Relaxed structures from a DFT study of HNEt2 adsorbed on β-Si3N4(0001) with 6.0 NH2 and 6.0 NH per nm²

They can include metastable forms and reference structures, such as a clean host or a free molecule. Learned potentials proposed many of the starting structures, and made any amorphous part.

A slab (C4H56N70Si45), relaxed in r2SCAN+rVV10 with the first 60 atoms held:
175
Lattice="13.1581 0 0 -6.5791 11.3953 0 0 0 30" pbc="T T F"
H 10.907 0.976 5
H 6.859 1.361 5
H 1.971 1.461 5
H 4.328 4.775 5
H 0.28 5.159 5
H 8.55 5.26 5
H -2.251 8.573 5
H 6.859 8.957 5
H 1.971 9.058 5
H 4.546 1.866 5.36
H -0.657 2.727 5.36
H 9.268 3.005 5.359
H -2.033 5.664 5.36
H 5.922 6.525 5.36
H 2.689 6.803 5.359
H 4.546 9.463 5.36
H -0.657 10.323 5.36
H -3.89 10.602 5.359
N 8.772 0 6.197
Si 10.487 0.212 6.197
Si 7.731 1.379 6.197
Si 1.52 2.207 6.197
N -0.203 2.392 6.197
N 4.609 2.426 6.197
N 8.752 2.779 6.197
N 2.193 3.798 6.197
Si 3.908 4.011 6.197
Si 1.152 5.177 6.197
Si 8.099 6.006 6.197
N -1.97 6.225 6.197
N 6.376 6.191 6.197
N 2.173 6.577 6.197
N -4.386 7.597 6.197
Si -2.672 7.809 6.197
Si 7.731 8.975 6.197
Si 1.52 9.804 6.197
N -0.203 9.989 6.197
N 4.609 10.023 6.197
N -4.406 10.375 6.197
N 4.386 0 7.649
N 10.985 1.02 7.649
N 1.97 1.372 7.649
N 6.782 1.406 7.649
Si 5.059 1.591 7.649
Si -1.152 2.42 7.649
Si 9.251 3.586 7.649
N -2.193 3.799 7.649
N 4.406 4.818 7.649
N 0.203 5.205 7.649
N 8.549 5.171 7.649
Si -1.52 5.389 7.649
Si 5.427 6.218 7.649
Si 2.672 7.384 7.649
N 4.386 7.597 7.649
N -2.173 8.617 7.649
N 1.97 8.969 7.649
N 6.782 9.003 7.649
Si 5.059 9.188 7.649
Si -1.152 10.017 7.649
Si -3.908 11.183 7.649
N 8.772 0 9.132
Si 10.494 0.201 9.102
Si 7.738 1.39 9.101
Si 1.505 2.207 9.103
N -0.22 2.392 9.094
N 4.618 2.413 9.096
N 8.76 2.792 9.095
N 2.193 3.798 9.131
Si 3.913 3.998 9.102
Si 1.159 5.188 9.102
Si 8.085 6.006 9.102
N -1.962 6.211 9.095
N 6.36 6.19 9.095
N 2.181 6.59 9.095
N -4.386 7.597 9.132
Si -2.664 7.797 9.102
Si 7.738 8.987 9.101
Si 1.506 9.805 9.102
N -0.219 9.989 9.095
N 4.617 10.01 9.095
N -4.399 10.389 9.094
N 10.991 1.003 10.557
N 1.949 1.376 10.556
N 6.795 1.419 10.556
Si 5.075 1.589 10.558
Si -1.162 2.41 10.557
Si 9.247 3.601 10.556
N -2.193 3.799 10.649
N 4.411 4.801 10.556
N 0.216 5.219 10.556
N 8.531 5.173 10.556
Si -1.503 5.386 10.557
Si 5.415 6.205 10.556
Si 2.666 7.399 10.556
N 4.386 7.596 10.65
N -2.167 8.599 10.558
N 1.953 8.973 10.556
N 6.794 9.013 10.555
Si 5.074 9.182 10.556
Si -1.163 10.006 10.557
Si -3.913 11.2 10.555
N 4.386 0.001 10.651
N -0.156 2.426 11.938
N 4.566 2.455 11.943
N 8.754 2.723 11.939
N 6.421 6.214 11.938
N -2.014 6.251 11.941
N 2.171 6.526 11.939
N -0.157 10.017 11.94
N 4.565 10.049 11.939
N -4.397 10.305 11.93
Si 10.479 0.226 12.019
Si 7.725 1.36 12.016
Si 1.539 2.211 12.024
Si 3.898 4.027 12.02
Si 1.144 5.161 12.02
Si 8.115 6.002 12.02
Si -2.682 7.821 12.019
Si 7.723 8.951 12.015
Si 1.538 9.805 12.019
N 2.194 3.801 12.183
N 8.772 7.59 12.186
N 2.195 11.394 12.184
H 4.127 1.821 12.613
H 9.511 2.677 12.62
H -0.495 3.106 12.617
H -2.428 5.617 12.623
H 2.929 6.481 12.619
H 6.077 6.885 12.624
H 4.153 9.416 12.624
H -3.633 10.249 12.603
H -0.493 10.698 12.619
H 1.822 0.377 13.443
N 10.922 1.129 13.426
N 2.104 1.345 13.393
N 6.723 1.286 13.426
N 4.33 4.935 13.427
N 0.146 5.087 13.428
N 8.675 5.17 13.429
N -2.245 8.729 13.43
N 6.725 8.886 13.427
N 2.098 8.974 13.429
H 11.902 1.347 13.543
H 6.057 2.034 13.56
H 8.364 4.218 13.562
H 5.308 5.127 13.587
H -0.516 5.835 13.58
H 1.784 8.023 13.562
H -1.263 8.933 13.555
H 6.072 9.644 13.572
H 10.511 0.795 14.286
H 7.231 1.087 14.277
H 2.097 1.767 14.314
H 3.86 4.649 14.274
H 0.631 4.835 14.278
H 8.609 5.706 14.284
H -2.661 8.384 14.284
H 7.225 8.662 14.275
H 2.03 9.51 14.283
H 4.248 0.27 15.103
H -4.398 10.506 15.199
H 4.416 2.689 15.512
H 0.083 0.374 15.586
C 4.099 0.646 16.121
H 5.858 1.906 16.173
C -4.623 10.896 16.198
N 2.663 0.766 16.339
C 4.775 1.994 16.275
H 6.506 10.142 16.268
C -6.12 11.091 16.354
H -2.018 11.305 16.803
H -4.261 10.136 16.914
H 0.221 0.123 17.332
H 2.494 1.14 17.268
H 4.569 2.429 17.257

A slab (C4H56N70Si45), relaxed in r2SCAN+rVV10 with the first 60 atoms held:
175
Lattice="13.1581 0 0 -6.5791 11.3953 0 0 0 30" pbc="T T F"
H 10.907 0.976 5
H 6.859 1.361 5
H 1.971 1.461 5
H 4.328 4.775 5
H 0.28 5.159 5
H 8.55 5.26 5
H -2.251 8.573 5
H 6.859 8.957 5
H 1.971 9.058 5
H 4.546 1.866 5.36
H -0.657 2.727 5.36
H 9.268 3.005 5.359
H -2.033 5.664 5.36
H 5.922 6.525 5.36
H 2.689 6.803 5.359
H 4.546 9.463 5.36
H -0.657 10.323 5.36
H -3.89 10.602 5.359
N 8.772 0 6.197
Si 10.487 0.212 6.197
Si 7.731 1.379 6.197
Si 1.52 2.207 6.197
N -0.203 2.392 6.197
N 4.609 2.426 6.197
N 8.752 2.779 6.197
N 2.193 3.798 6.197
Si 3.908 4.011 6.197
Si 1.152 5.177 6.197
Si 8.099 6.006 6.197
N -1.97 6.225 6.197
N 6.376 6.191 6.197
N 2.173 6.577 6.197
N -4.386 7.597 6.197
Si -2.672 7.809 6.197
Si 7.731 8.975 6.197
Si 1.52 9.804 6.197
N -0.203 9.989 6.197
N 4.609 10.023 6.197
N -4.406 10.375 6.197
N 4.386 0 7.649
N 10.985 1.02 7.649
N 1.97 1.372 7.649
N 6.782 1.406 7.649
Si 5.059 1.591 7.649
Si -1.152 2.42 7.649
Si 9.251 3.586 7.649
N -2.193 3.799 7.649
N 4.406 4.818 7.649
N 0.203 5.205 7.649
N 8.549 5.171 7.649
Si -1.52 5.389 7.649
Si 5.427 6.218 7.649
Si 2.672 7.384 7.649
N 4.386 7.597 7.649
N -2.173 8.617 7.649
N 1.97 8.969 7.649
N 6.782 9.003 7.649
Si 5.059 9.188 7.649
Si -1.152 10.017 7.649
Si -3.908 11.183 7.649
N 8.772 0 9.132
Si 10.493 0.201 9.102
Si 7.738 1.39 9.101
Si 1.506 2.207 9.103
N -0.219 2.391 9.095
N 4.616 2.412 9.095
N 8.759 2.792 9.094
N 2.193 3.798 9.133
Si 3.914 3.999 9.102
Si 1.159 5.189 9.103
Si 8.085 6.007 9.102
N -1.962 6.211 9.094
N 6.36 6.19 9.095
N 2.181 6.59 9.095
N -4.386 7.597 9.131
Si -2.665 7.797 9.101
Si 7.738 8.987 9.102
Si 1.506 9.805 9.102
N -0.219 9.989 9.095
N 4.617 10.01 9.095
N -4.399 10.389 9.094
N 4.387 -0.001 10.65
N 10.99 1.003 10.557
N 1.952 1.375 10.56
N 6.795 1.421 10.556
Si 5.075 1.587 10.557
Si -1.165 2.41 10.556
Si 9.245 3.603 10.555
N -2.194 3.799 10.646
N 4.411 4.8 10.557
N 0.217 5.219 10.558
N 8.531 5.175 10.556
Si -1.504 5.385 10.555
Si 5.415 6.207 10.556
Si 2.667 7.4 10.556
N 4.386 7.597 10.648
N -2.166 8.598 10.556
N 1.952 8.973 10.557
N 6.795 9.019 10.557
Si 5.075 9.184 10.557
Si -1.162 10.004 10.556
Si -3.91 11.197 10.555
N -0.16 2.43 11.937
N 4.557 2.452 11.938
N 8.753 2.726 11.937
N -2.017 6.248 11.937
N 6.424 6.223 11.935
N 2.175 6.524 11.939
N -0.156 10.017 11.938
N 4.561 10.05 11.938
N -4.395 10.315 11.937
Si 10.476 0.228 12.021
Si 7.724 1.364 12.018
Si 1.534 2.211 12.019
Si 3.896 4.028 12.022
Si 1.143 5.164 12.023
Si 8.117 6.007 12.019
Si -2.68 7.82 12.018
Si 7.725 8.958 12.019
Si 1.538 9.806 12.02
N 8.771 0.001 12.184
N 2.192 3.8 12.193
N -4.384 7.596 12.183
H 4.154 1.821 12.628
H 9.509 2.683 12.62
H -0.498 3.112 12.615
H -2.434 5.615 12.62
H 2.932 6.481 12.62
H 6.085 6.901 12.617
H 4.147 9.417 12.622
H -3.628 10.252 12.607
H -0.495 10.696 12.619
N 10.916 1.131 13.427
N 6.721 1.3 13.425
N 2.06 1.355 13.434
N 4.353 4.937 13.416
N 0.141 5.098 13.43
N 8.676 5.175 13.427
N -2.237 8.723 13.421
N 6.725 8.894 13.427
N 2.097 8.975 13.429
H 1.783 0.38 13.459
H 5.333 5.148 13.536
H 11.895 1.34 13.558
H 6.078 2.065 13.574
H 8.364 4.225 13.565
H -0.529 5.842 13.558
H 1.784 8.024 13.565
H -1.257 8.921 13.563
H 6.058 9.641 13.557
H 10.486 0.812 14.283
H 7.213 1.063 14.276
H 1.774 1.809 14.293
H 3.921 4.655 14.283
H 0.634 4.892 14.289
H 8.621 5.712 14.281
H -2.685 8.432 14.279
H 7.222 8.691 14.283
H 2.036 9.511 14.283
H -1.59 10.973 14.941
H 3.7 1.581 15.213
H 2.348 3.68 15.168
C -1.499 10.957 16.029
H 5.97 1.518 16.227
N 3.844 1.656 16.218
H 4.665 3.625 16.196
C 2.504 3.708 16.251
H -0.573 10.436 16.282
H -2.34 10.387 16.43
C 5.074 0.973 16.582
C 3.822 3.05 16.624
H 2.483 4.754 16.563
H 1.67 3.186 16.724
H 5.142 0.957 17.675
H 3.955 3.084 17.711
